Relaxed crystal structures

CaCO3 (Ama2), relaxed in PBE:
{"group": "Ama2", "cell": {"a": 8.507, "b": 6.553, "c": 4.596}, "sites": [["Ca", "4a", 0, 0, 0], ["C", "4b", 0.25, 0.3558, 0.0532], ["O", "4b", 0.25, 0.4012, 0.3266], ["O", "8c", 0.1162, 0.3308, 0.9221]]}

Ca2CO2F4 (Cmc21), relaxed in PBE:
{"group": "Cmc2_1", "cell": {"a": 3.772, "b": 6.526, "c": 23.377}, "sites": [["Ca", "4a", 0, 0.7144, 0], ["Ca", "4a", 0, 0.0477, 0.1402], ["F", "4a", 0, 0.3813, 0.9629], ["F", "4a", 0, 0.0479, 0.0364], ["F", "4a", 0, 0.7143, 0.1037], ["F", "4a", 0, 0.381, 0.1773], ["O", "4a", 0, 0.0597, 0.2804], ["C", "4a", 0, 0.1734, 0.3191], ["O", "4a", 0, 0.2868, 0.3578]]}

CaC2O4F2 (Fdd2), relaxed in PBE:
{"group": "Fdd2", "cell": {"a": 10.304, "b": 11.223, "c": 9.271}, "sites": [["Ca", "8a", 0, 0, 0], ["F", "16b", 0.1026, 0.1538, 0.1132], ["O", "16b", 0.1635, 0.9259, 0.2127], ["C", "16b", 0.2648, 0.8914, 0.2504], ["O", "16b", 0.3641, 0.8505, 0.2863]]}

CaC2O4Cl2 (Fdd2), relaxed in PBE:
{"group": "Fdd2", "cell": {"a": 12.219, "b": 13.333, "c": 9.812}, "sites": [["Ca", "8a", 0, 0, 0], ["Cl", "16b", 0.1032, 0.1683, 0.0828], ["O", "16b", 0.1289, 0.9302, 0.2048], ["C", "16b", 0.132, 0.927, 0.3244], ["O", "16b", 0.1327, 0.9237, 0.443]]}

Li2Ca2(CO3)3 (Cm), relaxed in PBE:
{"group": "Cm", "cell": {"a": 7.144, "b": 10.878, "c": 4.897, "beta": 90.96}, "sites": [["Ca", "4b", 0, 0.2149, 0.5], ["Li", "2a", 0.8587, 0, 0.0569], ["Li", "2a", 0.6076, 0, 0.5225], ["C", "4b", 0.166, 0.3131, 0.0022], ["C", "2a", 0.2367, 0, 0.4765], ["O", "4b", 0.066, 0.2155, -0.0036], ["O", "4b", 0.2143, 0.3623, 0.2358], ["O", "4b", 0.2185, 0.3649, 0.7773], ["O", "2a", 0.0548, 0, 0.4405], ["O", "4b", 0.3243, 0.1031, 0.4969]]}

CaMg(CO3)2 (R-3), relaxed in PBE:
{"group": "R-3", "cell": {"a": 4.856, "c": 16.228}, "sites": [["Ca", "3a", 0, 0, 0], ["Mg", "3b", 0, 0, 0.5], ["C", "6c", 0, 0, 0.2428], ["O", "18f", 0.2488, -0.0325, 0.2439]]}

Ca2(CO3)F2 (Ama2), relaxed in PBE:
{"group": "Ama2", "cell": {"a": 15.034, "b": 6.763, "c": 4.155}, "sites": [["Ca", "8c", 0.1039, 0.3352, 0], ["F", "8c", 0.0532, 0.6711, -0.0115], ["C", "4b", 0.25, 0.9735, 0.0933], ["O", "4b", 0.25, 0.8951, 0.3742], ["O", "8c", 0.1734, 0.0112, 0.9609]]}
